Relaxed structures: amorphous SiO2/HfO2 with an oxide layer of 75% Ta and 25% Nd

Each slab has the added oxide between SiO2 below and HfO2 above. Learned potentials melted, quenched and relaxed it. DFT then relaxed only its middle, for up to 12 steps.

A slab (Hf24Nd2O114Si24Ta6), relaxed in r2SCAN:
170
Lattice="10.5 0 0 0 10.5 0 0 0 30" pbc="T T F"
O 4.413 2.258 5.434
O 3.94 5.146 5.484
O 2.058 3.404 5.623
O 4.41 7.723 5.738
O 5.436 10.142 5.825
O 2.868 0.084 5.895
O 1.858 6.798 5.894
O 9.622 7.086 5.942
Si 3.628 3.621 5.968
O 0.536 1.276 6.132
O 7.02 7.79 6.1
Si 4.308 0.776 6.183
Si 3.434 6.524 6.22
O 0.703 9.109 6.313
Si 5.616 8.594 6.389
O 10.113 3.799 6.464
Si 0.883 2.815 6.552
O 7.891 5.193 6.573
Si 0.564 7.515 6.57
Si 1.424 10.497 6.631
Si 8.194 6.815 6.694
Si 8.693 3.921 7.237
O 8.135 2.381 7.285
O 3.928 3.719 7.557
O 4.317 1.161 7.774
O 3.536 6.479 7.83
O 5.439 8.671 8.006
O 1.507 2.741 8.068
O 0.491 7.145 8.166
O 1.609 0.13 8.253
O 6.822 0.281 8.303
O 8.406 7.182 8.274
Si 4.563 2.6 8.511
Si 7.302 1.797 8.569
O 6.127 2.892 8.609
O 8.848 4.271 8.798
O 10.125 1.302 9.113
Si 1.221 1.483 9.056
Si 9.74 7.282 9.213
Si 6.03 9.64 9.156
Si 3.456 6.63 9.445
O 6.989 5.869 9.922
O 4.074 2.615 10.022
O 9.718 8.659 10.04
O 7.87 1.698 10.087
O 4.805 7.253 10.107
O 2.312 7.646 10.051
O 6.949 8.648 10.077
Si 8.398 5.078 10.159
O 3.331 5.229 10.243
O 4.908 10.216 10.181
O 9.646 6.119 10.326
O 1.845 1.546 10.532
Si 9.404 1.465 10.528
Si 6.335 7.193 10.527
O 9.98 2.793 11.207
Si 3.125 2.24 11.258
O 9.782 0.251 11.507
O 8.115 4.469 11.63
Si 9.825 9.151 11.58
Si 2.195 7.894 11.67
Si 4.473 10.127 11.748
Si 3.366 5.114 11.898
O 2.761 3.574 12.104
O 0.741 8.523 12.114
O 3.365 8.981 12.072
O 3.873 1.089 12.154
O 6.546 7.268 12.167
O 2.448 6.434 12.364
O 8.539 8.864 12.567
O 5.839 9.806 12.63
O 4.744 5.194 12.698
Ta 9.145 3.328 12.835
O 7.727 2.008 12.97
Si 6.978 8.66 12.952
O 10.418 4.787 13.287
O 10.473 2.102 13.73
Nd 6.446 5.634 14.148
O 8.151 4.011 14.489
O 8.742 6.698 14.496
O 6.735 8.319 14.537
Hf 6.976 2.253 14.764
Ta 10.27 5.65 14.932
O 1.039 7.001 15.063
O 2.696 2.288 15.195
Ta 0.837 2.282 15.325
O 5.655 3.766 15.367
O 2.706 9.564 15.465
O 5.392 1.177 15.607
O 8.332 1.315 15.715
O 0.355 3.981 15.904
Nd 5.149 9.509 16.041
Hf 8.258 7.688 16.245
Hf 4.17 2.893 16.327
Ta 1.604 8.431 16.326
O 0.365 0.883 16.412
O 6.673 6.402 16.55
O 10.05 8.807 16.521
O 9.537 6.017 16.78
O 2.964 7.319 16.9
O 7.45 9.439 16.923
Hf 9.071 0.209 17.107
O 3.315 4.518 17.06
O 4.195 1.97 18.225
O 1.724 9.457 18.161
O 4.441 9.875 18.265
Hf 3.195 5.936 18.428
O 8.482 1.514 18.462
O 1.54 1.743 18.521
Hf 6.533 6.052 18.543
O 4.868 7.23 18.474
O 8.246 7.338 18.463
O 1.159 6.719 18.589
Hf 9.793 5.863 18.733
Ta 2.935 0.35 18.859
O 5.131 4.695 19.021
O 8.004 4.68 19.074
O 10.449 4.051 19.289
O 9.951 9.453 19.651
Hf 8.384 2.816 19.842
O 2.683 4.194 19.798
Hf 4.649 3.033 19.916
Hf 1.169 8.318 19.928
Ta 1.272 2.896 19.966
Hf 4.83 8.546 19.988
Hf 8.199 8.602 20.076
O 6.527 9.613 20.071
O 6.478 2.265 20.362
O 6.535 7.047 20.438
O 3.044 7.108 20.372
O 2.938 9.68 20.354
O 3.036 1.709 20.479
O 9.964 7.006 20.478
O 10.115 1.899 20.554
O 1.265 2.994 22.09
O 4.767 2.992 22.088
O 8.267 2.992 22.088
O 1.266 8.245 22.098
O 4.765 8.243 22.092
O 8.271 8.241 22.095
O 1.268 0.467 22.287
O 4.769 0.466 22.285
O 8.272 0.465 22.288
O 1.268 5.719 22.29
O 4.767 5.718 22.289
O 8.27 5.716 22.288
Hf 3.019 1.581 22.573
Hf 6.521 1.579 22.572
Hf 10.02 1.581 22.574
Hf 3.018 6.833 22.581
Hf 6.519 6.83 22.579
Hf 10.018 6.833 22.582
Hf 1.267 4.245 23.676
Hf 4.768 4.243 23.674
Hf 8.268 4.243 23.674
Hf 1.268 9.497 23.68
Hf 4.769 9.496 23.677
Hf 8.271 9.495 23.678
O 10.015 2.949 24.047
O 3.02 2.95 24.044
O 6.518 2.951 24.042
O 6.516 8.202 24.047
O 3.018 0.143 24.1
O 6.52 0.143 24.099
O 10.021 0.142 24.103
O 3.017 5.391 24.104
O 6.518 5.391 24.102
O 10.018 5.39 24.104
O 3.024 8.201 24.052
O 10.016 8.2 24.056

A slab (Hf24Nd2O114Si24Ta6), relaxed in r2SCAN:
170
Lattice="10.5 0 0 0 10.5 0 0 0 30" pbc="T T F"
O 0.461 9.756 5.301
O 0.655 1.933 5.406
O 9.621 7.134 5.496
O 3.019 0.403 5.733
O 9.746 4.379 5.8
Si 1.363 0.512 5.91
Si 9.87 8.713 5.994
O 8.379 9.39 5.984
Si 10.28 2.947 6.391
Si 9.252 5.818 6.444
O 5.738 10.232 6.413
O 7.651 5.815 6.849
Si 4.124 10.233 6.791
O 8.962 2.128 6.929
O 4.944 6.432 6.927
O 3.642 8.702 6.851
Si 7.14 9.61 7.041
O 2.16 6.698 7.39
O 0.056 8.493 7.447
O 1.25 0.537 7.526
Si 6.43 6.566 7.641
Si 3.674 7.267 7.562
O 0.745 3.134 7.706
O 6.796 8.162 7.705
O 10.139 5.967 7.8
Si 0.728 7.141 8.042
O 7.773 0.113 8.155
O 4.055 0.388 8.284
Si 8.644 1.46 8.381
Si 0.999 1.764 8.563
O 10.075 1.294 9.184
O 6.143 5.999 9.163
O 3.961 7.389 9.157
O 2.278 1.946 9.489
O 7.841 2.311 9.532
O 0.988 7.273 9.641
Si 3.337 0.724 9.654
Si 4.864 6.418 10.063
O 2.611 9.88 10.258
O 3.997 5.151 10.633
O 9.22 7.512 10.888
O 4.089 1.02 11.098
Si 0.329 7.375 11.101
Si 7.632 2.293 11.157
O 5.312 7.359 11.307
O 6.518 3.466 11.408
O 7.183 0.792 11.636
Si 3.044 10.422 11.765
O 7.408 5.933 12.016
O 0.93 8.604 11.987
O 0.548 6.086 12.076
O 8.858 2.681 12.177
Si 3.685 4.948 12.229
Si 8.216 7.323 12.154
O 9.542 10.333 12.217
O 7.377 8.706 12.268
O 1.707 0.529 12.439
O 2.902 3.62 12.648
Si 6.641 4.605 12.563
Si 7.952 10.224 12.594
Si 0.503 9.976 12.75
O 3.064 6.394 12.767
O 3.726 9.357 12.762
O 5.148 5.109 12.951
Ta 4.447 7.643 12.958
O 9.146 7.165 13.498
Si 10.343 6.023 13.556
Si 8.822 3.274 13.733
O 9.817 4.549 13.747
O 7.329 3.968 13.854
Si 2.689 3.153 14.232
O 7.826 10.4 14.167
O 0.562 9.817 14.376
O 5.203 7.604 14.576
O 3.668 1.911 14.704
O 1.22 2.789 14.66
O 0.716 6.405 14.863
O 9.086 2.333 14.969
O 3.301 4.502 14.997
O 3.518 9.978 15.558
Hf 8.675 9.728 15.839
Ta 1.751 9.541 15.927
O 10.329 8.546 16.43
O 7.25 8.7 16.434
Ta 3.835 1.483 16.582
Nd 0.091 2.614 16.625
O 4.966 3.008 16.744
O 2.291 7.953 16.666
Ta 3.745 4.5 16.827
Ta 0.491 6.731 16.753
Nd 5.087 8.353 16.76
O 2.518 2.862 17.047
O 9.489 5.704 17.114
O 1.815 0.479 17.151
O 9.089 0.595 17.197
O 5.028 5.86 17.197
O 5.24 0.332 17.341
O 1.958 5.475 17.253
O 0.437 7.033 18.842
O 3.713 4.375 18.927
O 3.767 1.601 18.971
O 0.221 1.748 19.014
O 7.218 4.422 18.952
O 7.156 6.934 19.001
O 3.751 9.631 19.008
O 7.102 9.694 19.009
O 7.077 1.623 19.114
O 0.204 4.452 19.065
O 0.216 9.728 19.067
Hf 8.946 0.368 19.25
Hf 8.89 5.563 19.192
O 3.715 6.892 19.154
Ta 5.509 0.343 19.345
Hf 5.515 5.634 19.305
Hf 1.933 0.319 19.36
Hf 1.984 5.585 19.401
Hf 3.713 2.968 20.524
Hf 7.207 3.039 20.529
Hf 0.202 8.273 20.514
Hf 7.216 8.254 20.525
Hf 0.183 3.04 20.559
Hf 3.701 8.267 20.576
O 5.434 4.116 20.74
O 8.924 4.145 20.747
O 8.929 9.369 20.722
O 2.009 4.105 20.804
O 1.963 9.376 20.806
O 5.455 9.432 20.773
O 8.965 1.618 20.95
O 9.025 6.839 20.862
O 1.985 1.586 20.966
O 5.373 1.551 20.963
O 1.892 6.855 21.012
O 5.495 6.868 20.998
O 0.206 2.735 22.661
O 3.703 2.737 22.658
O 7.205 2.738 22.659
O 0.208 7.988 22.654
O 3.706 7.987 22.656
O 7.208 7.989 22.655
O 0.205 0.209 22.855
O 3.705 0.21 22.851
O 7.207 0.212 22.853
O 0.203 5.46 22.855
O 3.706 5.46 22.854
O 7.203 5.46 22.853
Hf 1.955 1.324 23.142
Hf 5.456 1.325 23.14
Hf 8.957 1.325 23.144
Hf 1.954 6.574 23.139
Hf 5.455 6.575 23.14
Hf 8.953 6.574 23.141
Hf 0.204 3.988 24.245
Hf 3.704 3.987 24.243
Hf 7.202 3.988 24.243
Hf 0.205 9.236 24.242
Hf 3.705 9.238 24.241
Hf 7.206 9.239 24.241
O 1.955 2.692 24.615
O 5.454 2.691 24.613
O 8.956 2.693 24.616
O 1.954 7.942 24.61
O 5.457 7.944 24.611
O 8.955 7.943 24.612
O 1.954 5.133 24.666
O 5.454 5.134 24.668
O 8.951 5.134 24.669
O 1.956 10.383 24.668
O 5.455 10.384 24.665
O 8.954 10.385 24.67

A slab (Hf24Nd2O114Si24Ta6), relaxed in r2SCAN:
170
Lattice="10.5 0 0 0 10.5 0 0 0 30" pbc="T T F"
O 3.448 8.718 5.32
O 6.03 9.548 5.449
O 0.634 7.739 5.474
O 8.596 8.468 5.808
O 4.009 0.845 5.916
Si 2.166 7.961 6.045
Si 4.506 9.771 6.031
O 7.993 0.663 6.081
O 9.42 3.087 6.199
Si 7.485 9.611 6.222
O 9.349 5.873 6.291
O 2.666 6.396 6.272
O 3.148 3.468 6.383
Si 9.773 7.464 6.364
O 10.472 0.589 6.465
Si 9.185 1.55 6.759
Si 3.411 1.947 6.978
Si 9.834 4.478 7.005
Si 2.521 4.906 6.98
O 0.948 4.583 7.153
O 1.863 9.152 7.16
Si 1.078 0.036 7.521
O 2.069 1.305 7.637
O 4.611 9.432 7.628
O 7.209 9.273 7.785
O 10.144 7.732 7.941
O 4.399 2.02 8.276
O 3.348 5.159 8.337
O 8.902 1.745 8.359
O 9.188 4.302 8.493
Si 5.838 8.989 8.583
O 0.243 10.16 8.861
O 5.655 7.423 8.972
Si 10.158 8.689 9.281
Si 8.751 3.035 9.356
Si 4.069 1.955 9.909
O 7.28 3.441 9.908
Si 3.048 4.823 9.854
O 6.228 9.741 9.981
O 1.531 5.295 10.099
O 3.11 3.261 10.246
O 0.805 7.942 10.172
O 8.774 8.755 10.169
O 3.293 0.553 10.311
Si 4.949 7.152 10.444
O 4.096 5.771 10.639
O 3.913 8.402 10.558
O 9.691 2.808 10.655
O 8.32 0.68 10.756
Si 7.628 9.752 10.844
O 5.338 2.218 10.878
Si 0.876 6.513 10.891
O 9.867 6.081 11.314
Si 3.517 9.78 11.341
Si 6.56 3.188 11.353
Si 9.007 1.781 11.739
O 6.015 7.082 11.672
O 6.117 4.569 12.092
O 4.699 10.33 12.241
O 7.673 2.538 12.348
O 1.63 6.564 12.34
O 2.343 9.26 12.363
O 7.189 9.535 12.418
O 10.057 1.204 12.745
Si 6.421 5.977 12.829
Ta 9.842 6.172 13.204
O 7.986 6.055 13.266
Si 5.849 9.982 13.29
O 4.538 2.996 13.671
Nd 2.719 4.28 13.79
Ta 1.91 8.027 13.817
O 0.159 4.769 13.916
O 0.025 7.832 13.947
O 6.039 0.802 14.171
O 5.683 6.306 14.242
O 5.228 8.79 14.197
Nd 0.198 0.875 14.811
Si 5.3 2.13 14.774
O 2.602 6.549 14.779
O 1.767 2.56 14.936
O 2.03 9.434 15.053
Si 5.773 7.653 15.253
O 8.527 0.997 15.51
O 6.474 2.908 15.623
O 7.249 8.172 15.708
O 4.169 1.704 15.905
O 3.403 4.37 16.002
O 10.202 9.51 16.351
O 4.798 7.495 16.529
Ta 2.643 2.515 16.709
Hf 8.171 9.672 16.734
Ta 7.745 2.175 16.846
O 1.439 7.469 16.808
O 1.665 0.82 16.851
Ta 2.377 5.773 16.925
Ta 1.554 9.365 17.028
O 6.519 0.392 17.073
O 1.32 4.156 17.135
O 9.041 3.462 17.259
O 8.905 0.834 17.92
O 3.123 9.276 18.175
O 3.526 5.902 18.343
O 3.694 2.234 18.373
O 8.527 8.723 18.516
O 6.622 2.342 18.576
Hf 4.898 7.555 18.604
Hf 5.23 0.789 18.705
O 1.061 5.97 18.738
O 6.31 6.246 18.682
O 1.132 2.354 18.838
Hf 10.412 4.134 18.756
O 5.829 9.319 18.941
O 0.673 9.433 18.89
O 9.091 5.655 19.225
Hf 10.065 7.5 19.344
Hf 10.204 0.898 19.394
O 9.346 2.777 19.871
O 3.612 0.523 20.204
O 3.519 7.626 20.229
Hf 2.582 2.376 20.289
Hf 2.464 5.757 20.341
Hf 7.371 5.967 20.294
Hf 7.438 9.26 20.305
Hf 2.408 9.367 20.26
Hf 7.52 2.316 20.407
O 3.53 4.107 20.457
O 8.717 0.383 20.591
O 6.211 0.698 20.628
O 0.976 4.232 20.704
O 1.142 0.612 20.847
O 6.676 4.118 20.802
O 0.998 7.647 20.785
O 6.213 7.627 20.846
O 8.739 7.661 20.76
O 2.205 5.868 22.449
O 2.203 2.379 22.454
O 7.452 2.369 22.455
O 7.454 5.872 22.452
O 2.205 9.371 22.453
O 7.455 9.365 22.454
O 4.927 2.369 22.648
O 10.175 2.374 22.645
O 4.929 5.869 22.645
O 10.178 5.871 22.642
O 4.929 9.368 22.645
O 10.181 9.374 22.647
Hf 0.793 0.625 22.938
Hf 6.044 0.618 22.938
Hf 0.796 4.123 22.935
Hf 6.044 4.12 22.937
Hf 0.796 7.62 22.933
Hf 6.047 7.618 22.938
Hf 3.459 2.37 24.036
Hf 8.709 2.371 24.038
Hf 3.46 5.868 24.033
Hf 8.712 5.869 24.035
Hf 3.46 9.367 24.035
Hf 8.71 9.369 24.036
O 2.167 0.626 24.407
O 7.416 0.62 24.408
O 2.168 4.126 24.41
O 7.419 4.123 24.408
O 2.168 7.62 24.404
O 7.419 7.621 24.411
O 4.606 0.617 24.46
O 9.857 0.622 24.463
O 4.609 4.119 24.461
O 9.86 4.121 24.461
O 4.609 7.618 24.461
O 9.861 7.619 24.457

A slab (Hf24Nd2O114Si24Ta6), relaxed in r2SCAN:
170
Lattice="10.5 0 0 0 10.5 0 0 0 30" pbc="T T F"
O 6.463 9.793 5.41
O 0.962 0.732 5.463
O 8.982 10.395 5.471
O 8.366 7.775 5.648
O 3.79 0.089 5.691
O 9.45 2.54 5.711
O 7.145 3.904 5.79
O 9.337 5.275 6.021
Si 7.912 9.303 5.989
Si 9.97 1.032 6.071
O 4.889 5.607 6.094
O 4.597 8.189 6.138
Si 5.062 9.721 6.248
Si 2.286 0.317 6.327
O 4.737 3.018 6.334
Si 8.681 3.822 6.358
Si 5.747 4.28 6.525
Si 9.066 6.73 6.702
Si 4.341 6.861 6.999
O 0.046 7.358 7.032
O 1.889 9.407 7.039
O 2.49 1.681 7.201
O 2.732 6.909 7.344
Si 3.699 2.698 7.523
Si 1.471 7.931 7.596
O 7.829 9.237 7.622
O 9.979 0.842 7.687
O 5.452 10.163 7.787
O 8.748 3.639 7.978
O 8.011 6.479 7.962
O 3.157 4.156 8.064
O 6.177 4.528 8.076
O 5.326 6.929 8.308
O 4.516 2.015 8.742
O 0.675 4.201 8.702
Si 6.609 5.971 8.683
Si 6.807 9.943 8.677
O 1.203 8.121 9.136
O 7.774 0.65 9.221
Si 9.411 0.712 9.201
Si 9.759 3.595 9.249
Si 2.181 4.414 9.329
O 9.882 2.102 9.868
O 6.332 9.118 9.98
O 10.065 9.965 10.049
O 2.386 5.867 10.061
O 6.777 5.971 10.236
Si 4.105 2.422 10.31
O 2.669 3.23 10.339
Si 0.953 9.146 10.325
O 9.223 4.428 10.536
O 2.16 10.176 10.51
O 5.313 3.361 10.855
O 3.941 1.237 11.393
Si 1.847 6.555 11.454
O 1.076 8.029 11.535
Si 5.914 9.118 11.551
Si 7.034 6.297 11.77
O 4.334 9.284 11.832
Si 3.109 10.394 11.839
Si 9.632 5.177 11.901
O 0.695 5.522 11.873
O 8.633 6.452 12.012
O 6.336 7.68 12.175
O 6.797 10.264 12.261
Si 5.899 3.51 12.359
O 3.054 6.628 12.545
O 7.056 2.369 12.605
O 6.511 5.001 12.572
O 2.198 10.314 13.153
Si 7.253 0.911 13.293
O 4.705 3.312 13.427
O 9.574 4.424 13.35
O 8.637 0.572 14.05
O 0.031 7.105 14.275
Ta 3.53 6.567 14.415
Nd 0.493 9.274 14.534
O 6.242 0.834 14.637
O 1.977 5.184 14.6
Ta 10.423 5.346 14.782
O 5.288 6.947 14.756
Hf 5.17 2.534 15.198
O 2.631 8.015 15.188
O 6.684 3.661 15.35
O 8.882 9.087 15.807
O 0.447 3.738 15.92
O 8.854 5.51 15.876
Hf 7.85 0.282 16.051
O 3.371 3.021 16.052
O 3.485 5.894 16.341
Nd 7.162 7.37 16.28
Ta 2.128 4.307 16.51
O 8.503 1.975 16.766
Hf 7.993 3.89 16.826
O 1.01 6.134 16.971
O 1.038 8.986 16.963
O 5.659 1.848 17.097
O 6.56 9.579 17.126
Ta 2.634 7.562 17.196
O 6.617 5.345 17.335
O 3.939 8.766 17.594
O 1.734 4.152 18.42
O 9.19 10.356 18.432
O 9.328 4.383 18.514
O 3.766 6.537 18.641
Ta 0.058 9.09 18.596
O 9.417 7.413 18.666
O 4.116 0.558 18.805
O 4.308 3.81 18.772
O 6.375 7.458 18.761
Ta 5.338 2.134 18.869
Hf 0.344 5.681 18.926
Hf 5.57 9.409 18.857
Hf 5.59 5.513 18.996
O 1.518 7.582 19.014
O 6.858 3.414 19.087
O 6.607 0.779 19.454
O 1.297 10.057 19.613
Hf 8.37 0.248 20.275
Hf 2.832 0.535 20.35
Hf 2.839 3.837 20.259
Hf 8.399 3.979 20.269
Hf 8.051 7.402 20.257
O 1.799 2.195 20.404
O 7.057 5.611 20.423
Hf 3.004 7.149 20.374
O 7.022 9.127 20.444
O 1.694 5.536 20.529
O 4.037 9.016 20.608
O 9.132 2.106 20.712
O 9.582 5.666 20.737
O 9.572 9.046 20.71
O 4.37 2.175 20.771
O 4.308 5.58 20.829
O 3.101 0.353 22.422
O 8.354 0.359 22.408
O 3.102 3.843 22.429
O 8.354 3.855 22.408
O 3.104 7.341 22.422
O 8.357 7.353 22.405
O 0.379 0.355 22.617
O 5.625 0.355 22.606
O 0.38 3.853 22.621
O 5.627 3.853 22.611
O 0.383 7.356 22.613
O 5.628 7.351 22.602
Hf 4.507 2.103 22.908
Hf 9.764 2.105 22.9
Hf 4.51 5.601 22.907
Hf 9.765 5.605 22.896
Hf 4.511 9.101 22.899
Hf 9.766 9.105 22.897
Hf 1.847 0.351 24.009
Hf 7.095 0.356 23.991
Hf 1.845 3.85 24.013
Hf 7.099 3.855 23.993
Hf 1.847 7.35 24.006
Hf 7.098 7.354 23.988
O 0.695 2.102 24.437
O 3.138 2.095 24.386
O 5.947 2.105 24.427
O 8.386 2.109 24.365
O 0.694 5.605 24.433
O 3.137 5.6 24.381
O 5.947 5.608 24.427
O 8.386 5.609 24.36
O 0.696 9.103 24.434
O 3.138 9.096 24.37
O 5.947 9.105 24.421
O 8.386 9.106 24.358

A slab (Hf24Nd2O114Si24Ta6), relaxed in r2SCAN:
170
Lattice="10.5 0 0 0 10.5 0 0 0 30" pbc="T T F"
O 3.967 4.629 5.271
O 3.258 1.998 5.506
O 1.226 3.705 5.562
O 4.621 7.228 5.604
Si 2.859 3.557 5.865
O 6.643 5.344 5.934
Si 5.016 5.669 6.018
O 9.648 1.973 6.334
O 9.304 4.615 6.314
O 6.356 9.007 6.268
O 3.869 9.921 6.322
O 8.404 7.239 6.372
Si 10.417 3.417 6.544
Si 4.815 8.59 6.537
O 8.76 9.915 6.495
Si 8.084 5.656 6.698
Si 3.644 0.997 6.752
Si 7.81 8.662 6.9
Si 8.967 0.831 7.283
O 5.014 1.647 7.341
O 2.965 3.715 7.477
O 4.716 5.544 7.595
O 7.546 1.38 7.841
O 2.458 1.23 7.895
O 0.539 3.223 8.063
O 4.599 8.04 8.067
O 8.011 5.58 8.327
O 2.336 6.853 8.251
Si 2.073 2.758 8.429
Si 6.07 1.26 8.488
Si 3.93 6.607 8.493
O 7.625 8.585 8.533
O 9.85 0.458 8.577
O 5.637 10.237 8.857
O 10.43 6.488 9.051
O 0.984 8.976 9.143
Si 1.242 7.319 9.328
Si 9.082 5.798 9.595
Si 6.509 9.097 9.684
Si 0.308 10.39 9.71
O 5.968 2.247 9.752
O 2.342 3.614 9.833
O 4.103 5.822 9.898
O 1.421 0.972 10.21
Si 2.792 5.051 10.482
O 9.861 4.711 10.599
O 1.784 6.403 10.593
O 5.527 8.144 10.646
O 8.155 6.596 10.681
O 7.438 9.837 10.753
O 7.086 4.253 11.048
O 9.93 0.012 11.123
Si 6.622 2.71 11.163
O 7.909 1.777 11.488
Si 8.367 0.218 11.721
Si 7.531 5.595 11.826
O 3.106 4.669 12.007
Ta 1.128 1.572 12.077
O 2.849 2.164 12.198
Si 10.231 4.733 12.223
Si 5.15 7.535 12.157
O 5.483 2.722 12.292
O 0.131 3.161 12.503
O 6.251 6.345 12.481
O 3.589 7.101 12.463
O 8.78 5.23 12.844
O 0.937 5.67 12.914
Si 2.622 5.837 13.021
Si 4.226 2.11 13.091
O 4.474 0.527 13.159
O 8.377 10.279 13.216
O 5.455 8.622 13.326
O 1.109 0.398 13.41
Si 4.648 9.795 14.187
O 3.942 2.912 14.449
O 3.1 5.545 14.529
O 10.365 8.403 14.751
O 3.224 9.413 14.8
Nd 7.956 8.845 14.875
O 5.889 10.241 15.143
Hf 1.232 9.67 15.315
O 6.138 3.774 15.529
O 8.158 6.309 15.55
Ta 4.312 4.466 15.617
O 0.071 0.627 16.003
O 7.867 1.046 16.289
O 5.37 5.961 16.272
Ta 7.118 5.127 16.501
Nd 10.244 6.993 16.61
Ta 9.499 1.899 16.852
O 0.583 3.041 16.862
Ta 6.077 0.507 16.994
O 8.466 3.656 16.985
O 1.246 8.727 17.07
O 8.423 8.663 17.055
O 3.539 4.093 17.247
O 1.41 5.589 17.331
O 5.025 9.494 17.356
O 5.027 1.896 17.468
Ta 1.459 4.031 18.229
O 7.214 5.346 18.406
O 7.004 0.094 18.64
O 9.456 1.885 18.72
O 2.705 2.289 18.869
O 9.982 7.385 18.903
O 3.079 7.516 19.011
O 10.106 9.959 18.973
O 2.877 10.051 18.985
Hf 4.474 3.302 19.082
O 6.486 7.892 19.11
Hf 8.335 8.911 19.056
Hf 1.304 8.804 19.178
Hf 4.613 8.878 19.167
O 6.505 2.762 19.296
Hf 8.306 3.638 19.276
O 10.324 4.514 19.283
O 2.533 4.575 19.783
O 4.967 5.136 19.977
Hf 2.815 0.979 20.45
Hf 6.557 6.34 20.372
Hf 10.038 0.821 20.536
Hf 6.605 1.024 20.486
Hf 3.203 6.25 20.515
Hf 9.911 6.196 20.513
O 4.917 10.358 20.485
O 8.19 5.041 20.714
O 8.219 10.265 20.737
O 1.23 10.098 20.834
O 4.547 2.327 20.879
O 1.257 7.221 20.86
O 8.359 7.546 20.877
O 1.133 2.148 20.968
O 8.382 2.328 20.953
O 4.812 7.508 20.988
O 3.007 1.099 22.606
O 6.504 1.101 22.605
O 10.002 1.099 22.602
O 3.006 6.349 22.605
O 6.5 6.35 22.607
O 10.005 6.348 22.602
O 3.008 3.626 22.797
O 6.501 3.627 22.799
O 10.006 3.624 22.797
O 3.007 8.876 22.798
O 6.503 8.877 22.796
O 10.005 8.876 22.797
Hf 1.257 2.51 23.085
Hf 4.754 2.509 23.089
Hf 8.253 2.51 23.086
Hf 1.255 7.761 23.084
Hf 4.755 7.759 23.087
Hf 8.254 7.761 23.086
Hf 3.006 5.096 24.188
Hf 6.504 5.095 24.19
Hf 10.006 5.096 24.185
Hf 3.007 10.345 24.189
Hf 6.505 10.346 24.189
Hf 10.006 10.348 24.186
O 1.251 1.141 24.559
O 4.758 1.14 24.565
O 8.257 1.14 24.561
O 1.258 3.948 24.612
O 4.753 3.945 24.62
O 8.254 3.946 24.612
O 1.252 6.39 24.555
O 4.755 6.389 24.563
O 8.256 6.387 24.556
O 1.257 9.2 24.61
O 4.756 9.197 24.616
O 8.254 9.198 24.612
